Relaxed crystal structures

CdIn2S4 (Imma), relaxed in r2SCAN:
{"group": "Imma", "cell": {"a": 7.66, "b": 7.79, "c": 10.901}, "sites": [["In", "4a", 0, 0, 0], ["Cd", "4d", 0.25, 0.25, 0.75], ["In", "4e", 0, 0.25, 0.3637], ["S", "8h", 0, 0.9855, 0.238], ["S", "8i", 0.2362, 0.25, 0.9975]]}

CdIn2S4 (Imma), relaxed in r2SCANh:
{"group": "Imma", "cell": {"a": 7.64, "b": 7.772, "c": 10.876}, "sites": [["In", "4a", 0, 0, 0], ["Cd", "4d", 0.25, 0.25, 0.75], ["In", "4e", 0, 0.25, 0.3638], ["S", "8h", 0, 0.986, 0.2379], ["S", "8i", 0.2361, 0.25, 0.9978]]}

Mg9In14GeS32 (Cmm2), relaxed in r2SCAN:
{"group": "Cmm2", "cell": {"a": 15.199, "b": 15.248, "c": 10.758}, "sites": [["Ge", "2a", 0, 0, -0.0015], ["Mg", "2b", 0, 0.5, -0.0001], ["Mg", "4c", 0.25, 0.25, 0.5043], ["Mg", "4d", 0.2534, 0, 0.2496], ["Mg", "4e", 0, 0.2522, 0.7441], ["Mg", "4d", 0.6211, 0, 0.6255], ["In", "4e", 0, 0.623, 0.3826], ["In", "4d", 0.1271, 0, 0.6186], ["In", "4e", 0, 0.1243, 0.3799], ["In", "8f", 0.3724, 0.248, 0.1233], ["In", "8f", 0.2452, 0.3726, 0.8719], ["S", "4d", 0.3813, 0, 0.383], ["S", "4e", 0, 0.3825, 0.6197], ["S", "4d", 0.8823, 0, 0.3772], ["S", "4e", 0, 0.8841, 0.6195], ["S", "8f", 0.6308, 0.7471, 0.8819], ["S", "8f", 0.7485, 0.6313, 0.1158], ["S", "4d", 0.8783, 0, 0.8786], ["S", "4e", 0, 0.8787, 0.1213], ["S", "4d", 0.3659, 0, 0.869], ["S", "4e", 0, 0.3643, 0.1321], ["S", "8f", 0.6176, 0.2528, 0.3643], ["S", "8f", 0.2508, 0.6161, 0.6339]]}

Cd9In14GeS32 (C2/m), relaxed in r2SCAN:
{"group": "C2/m", "cell": {"a": 15.38, "b": 15.398, "c": 10.908, "beta": 90.11}, "sites": [["Ge", "2a", 0, 0, 0], ["Cd", "2b", 0, 0.5, 0], ["In", "4f", 0.25, 0.25, 0.5], ["In", "4i", 0.2508, 0, -0.0005], ["In", "4h", 0, 0.2505, 0.5], ["In", "8j", 0.1243, 0.1252, 0.2491], ["In", "8j", 0.6239, 0.1244, 0.2484], ["Cd", "4i", 0.376, 0, 0.375], ["Cd", "4i", 0.8749, 0, 0.3725], ["Cd", "8j", 0.6252, 0.251, 0.8761], ["S", "4i", 0.2388, 0, 0.2398], ["S", "4i", 0.7411, 0, 0.2402], ["S", "8j", 0.491, 0.2509, 0.7405], ["S", "4i", 0.006, 0, 0.2259], ["S", "4i", 0.5102, 0, 0.2437], ["S", "8j", 0.2597, 0.2504, 0.741], ["S", "8j", 0.1155, 0.1093, 0.0062], ["S", "8j", 0.6302, 0.1187, 0.0105], ["S", "8j", 0.3764, 0.3672, 0.5104], ["S", "8j", 0.8741, 0.365, 0.5096]]}

Cd9In14GeS32 (R3m), relaxed in r2SCAN:
{"group": "R3m", "cell": {"a": 7.708, "c": 75.419}, "sites": [["Ge", "3a", 0, 0, -0.0006], ["Cd", "3a", 0, 0, 0.2503], ["In", "3a", 0, 0, 0.5001], ["In", "3a", 0, 0, 0.7496], ["In", "9b", 0.5002, 0.4998, 0.125], ["In", "9b", 0.5006, 0.4994, 0.3746], ["In", "9b", 0.5001, 0.4999, 0.6245], ["In", "9b", 0.499, 0.501, 0.8753], ["Cd", "3a", 0, 0, 0.0938], ["Cd", "3a", 0, 0, 0.1564], ["Cd", "3a", 0, 0, 0.3428], ["Cd", "3a", 0, 0, 0.4065], ["Cd", "3a", 0, 0, 0.5935], ["Cd", "3a", 0, 0, 0.6564], ["Cd", "3a", 0, 0, 0.8443], ["Cd", "3a", 0, 0, 0.9046], ["S", "3a", 0, 0, 0.0596], ["S", "3a", 0, 0, 0.1896], ["S", "3a", 0, 0, 0.3101], ["S", "3a", 0, 0, 0.4396], ["S", "3a", 0, 0, 0.5602], ["S", "3a", 0, 0, 0.6898], ["S", "3a", 0, 0, 0.8099], ["S", "3a", 0, 0, 0.94], ["S", "9b", 0.1478, 0.8522, 0.0199], ["S", "9b", 0.8535, 0.1465, 0.9803], ["S", "9b", 0.1587, 0.8413, 0.2732], ["S", "9b", 0.8453, 0.1547, 0.2281], ["S", "9b", 0.1533, 0.8467, 0.5214], ["S", "9b", 0.8456, 0.1544, 0.4779], ["S", "9b", 0.1534, 0.8466, 0.7709], ["S", "9b", 0.8445, 0.1555, 0.7274]]}

Mg9In14GeS32 (R3m), relaxed in r2SCAN:
{"group": "R3m", "cell": {"a": 7.619, "c": 74.345}, "sites": [["Ge", "3a", 0, 0, 0.999], ["Mg", "3a", 0, 0, 0.25], ["In", "3a", 0, 0, 0.5008], ["In", "3a", 0, 0, 0.7499], ["In", "9b", 0.4998, 0.5002, 0.1252], ["In", "9b", 0.5006, 0.4994, 0.3745], ["In", "9b", 0.501, 0.499, 0.624], ["In", "9b", 0.4984, 0.5016, 0.876], ["Mg", "3a", 0, 0, 0.0939], ["Mg", "3a", 0, 0, 0.1567], ["Mg", "3a", 0, 0, 0.3426], ["Mg", "3a", 0, 0, 0.4064], ["Mg", "3a", 0, 0, 0.594], ["Mg", "3a", 0, 0, 0.6563], ["Mg", "3a", 0, 0, 0.8445], ["Mg", "3a", 0, 0, 0.9049], ["S", "3a", 0, 0, 0.0602], ["S", "3a", 0, 0, 0.1895], ["S", "3a", 0, 0, 0.3105], ["S", "3a", 0, 0, 0.439], ["S", "3a", 0, 0, 0.5611], ["S", "3a", 0, 0, 0.689], ["S", "3a", 0, 0, 0.8107], ["S", "3a", 0, 0, 0.9392], ["S", "9b", 0.1505, 0.8495, 0.0195], ["S", "9b", 0.8505, 0.1495, 0.9802], ["S", "9b", 0.1592, 0.8408, 0.272], ["S", "9b", 0.8438, 0.1562, 0.2294], ["S", "9b", 0.1572, 0.8428, 0.5217], ["S", "9b", 0.8424, 0.1576, 0.4785], ["S", "9b", 0.1569, 0.8431, 0.7709], ["S", "9b", 0.8412, 0.1588, 0.7276]]}

Mg9In14GeS32 (P1), relaxed in r2SCAN:
{"group": "P1", "cell": {"a": 7.621, "b": 7.612, "c": 21.472, "alpha": 89.84, "beta": 90.03, "gamma": 90}, "sites": [["Ge", "1a", 0.0014, -0.0009, 0.0007], ["Mg", "1a", 0.7495, 0.2497, 0.3745], ["In", "1a", 0.5002, -0.0008, 0.0007], ["In", "1a", -0.0017, 0.0063, 0.4968], ["In", "1a", 0.5022, 0.0062, 0.4968], ["In", "1a", 0.5037, 0.495, 0.2516], ["In", "1a", -0.0014, 0.4946, 0.2535], ["In", "1a", 0.4974, 0.5011, 0.7514], ["In", "1a", 0.0005, 0.5012, 0.749], ["In", "1a", 0.2487, 0.2501, 0.1258], ["In", "1a", 0.2487, 0.7455, 0.1256], ["In", "1a", 0.2511, 0.2508, 0.6238], ["In", "1a", 0.251, 0.7541, 0.6237], ["In", "1a", 0.7495, 0.7508, 0.3748], ["In", "1a", 0.752, 0.2511, 0.876], ["In", "1a", 0.752, 0.749, 0.876], ["Mg", "1a", 0.7466, 0.0013, 0.1872], ["Mg", "1a", 0.7501, 0.0017, 0.6863], ["Mg", "1a", 0.2505, -0.0067, 0.3154], ["Mg", "1a", 0.253, 0.0005, 0.8144], ["Mg", "1a", 0.2508, 0.507, 0.4346], ["Mg", "1a", 0.2422, 0.4995, 0.9383], ["Mg", "1a", 0.758, 0.4985, 0.0637], ["Mg", "1a", 0.7492, 0.4984, 0.5611], ["S", "1a", 0.482, -0.0019, 0.1195], ["S", "1a", 0.4858, 0.0024, 0.6223], ["S", "1a", 0.5175, 0.0024, 0.3767], ["S", "1a", 0.518, 0, 0.8808], ["S", "1a", 0.0077, -0.0019, 0.1128], ["S", "1a", 0.0154, 0.0024, 0.6225], ["S", "1a", 0.9827, 0.0022, 0.3765], ["S", "1a", 0.9925, 0, 0.887], ["S", "1a", 0.983, 0.4982, 0.3718], ["S", "1a", 0.9842, 0.5001, 0.8725], ["S", "1a", 0.0171, 0.4979, 0.1278], ["S", "1a", 0.0143, 0.5022, 0.6295], ["S", "1a", 0.5164, 0.4985, 0.3706], ["S", "1a", 0.5153, 0.5, 0.8775], ["S", "1a", 0.484, 0.498, 0.1222], ["S", "1a", 0.487, 0.5022, 0.6308], ["S", "1a", 0.2334, 0.2234, 0.0015], ["S", "1a", 0.2335, 0.7747, 0.0015], ["S", "1a", 0.2504, 0.242, 0.5032], ["S", "1a", 0.2504, 0.7684, 0.5035], ["S", "1a", 0.7672, 0.2241, 0.9986], ["S", "1a", 0.7672, 0.7742, 0.9986], ["S", "1a", 0.7501, 0.2387, 0.4958], ["S", "1a", 0.7501, 0.7663, 0.4976], ["S", "1a", 0.7503, 0.2622, 0.2511], ["S", "1a", 0.7508, 0.7338, 0.2497], ["S", "1a", 0.7499, 0.2634, 0.756], ["S", "1a", 0.7499, 0.7389, 0.756], ["S", "1a", 0.2503, 0.2577, 0.2449], ["S", "1a", 0.2504, 0.7335, 0.2444], ["S", "1a", 0.2496, 0.2648, 0.7494], ["S", "1a", 0.2497, 0.7374, 0.7493]]}
